Relaxed structures: Fm-3m SrS(100) on F-43m InP(100)

2 cells of SrS(100) on 2 of InP(100), with [010] along [001]; the film is strained by −2.3% and −2.3% in the plane and +0.9% along its normal. The learned potential PET-MAD placed the film on the substrate, for up to three pairs of terminations. DFT then relaxed up to 6 Å on each side of the interface, with the rest of the substrate held and the rest of the film rigid, and the same atoms of each slab alone.

The strained slab of Fm-3m SrS(100) alone (12 S and 12 Sr atoms), relaxed in r2SCAN+rVV10:
24
Lattice="4.162 4.162 0 -4.162 4.162 0 0 0 28.8" pbc="T T F"
S 0.002 2.596 6.828
S 0.002 6.758 6.828
Sr -2.079 4.676 6.871
Sr 2.083 4.676 6.871
Sr -0.002 2.595 9.836
Sr -0.002 6.757 9.836
S -2.083 4.677 9.855
S 2.079 4.677 9.855
S -0.002 2.593 12.879
Sr -2.083 4.674 12.879
Sr 2.079 4.674 12.879
S -0.002 6.755 12.879
Sr -0.002 2.593 15.92
S -2.083 4.674 15.92
S 2.079 4.674 15.92
Sr -0.002 6.755 15.92
S 0.002 2.598 18.945
S 0.002 6.76 18.945
Sr -2.08 4.677 18.962
Sr 2.082 4.677 18.962
Sr 0.003 2.596 21.93
Sr 0.003 6.758 21.93
S -2.078 4.678 21.972
S 2.084 4.678 21.972

The interface (16 In, 16 P, 12 S and 12 Sr atoms), relaxed in r2SCAN+rVV10:
56
Lattice="4.162 4.162 0 -4.162 4.162 0 0 0 53.76" pbc="T T F"
P 0.004 6.188 6.533
In -1.606 6.25 8.356
In 1.603 6.253 8.366
P -2.086 4.17 9.767
P 2.081 4.167 9.764
In -0.003 0.025 11.262
In -0.002 4.137 11.258
P 0 2.081 12.727
P 0 6.243 12.727
In -2.081 2.081 14.198
In 2.081 2.081 14.198
P -2.081 4.162 15.67
P 2.081 4.162 15.67
In 0 0 17.141
In 0 4.162 17.141
P 0 2.081 18.613
P 0 6.243 18.613
In -2.081 2.081 20.084
In 2.081 2.081 20.084
P -2.081 4.162 21.556
P 2.081 4.162 21.556
In 0 0 23.027
In 0 4.162 23.027
P 0 2.081 24.499
P 0 6.243 24.499
In -2.041 2.097 25.979
In 2.041 2.096 25.979
P -2.181 4.17 27.471
P 2.182 4.17 27.468
In 0.001 4.536 28.726
In -0.001 7.396 28.899
P 0.029 2.536 30.282
Sr -2.04 5.244 31.931
Sr 2.074 5.24 31.919
S 0.018 7.361 31.94
S 0.013 3.163 32.365
Sr 0.019 7.316 35.024
S -2.051 5.225 35.058
S 2.088 5.224 35.056
Sr 0.018 3.13 35.19
S 0.019 3.142 38.114
Sr -2.062 5.223 38.114
Sr 2.1 5.223 38.114
S 0.019 7.304 38.114
Sr 0.019 3.142 41.155
S -2.062 5.223 41.155
S 2.1 5.223 41.155
Sr 0.019 7.304 41.155
S 0.023 3.147 44.18
Sr -2.059 5.226 44.197
Sr 2.103 5.226 44.197
S 0.023 7.309 44.18
Sr 0.024 3.145 47.165
S -2.057 5.227 47.207
S 2.105 5.227 47.207
Sr 0.024 7.307 47.165
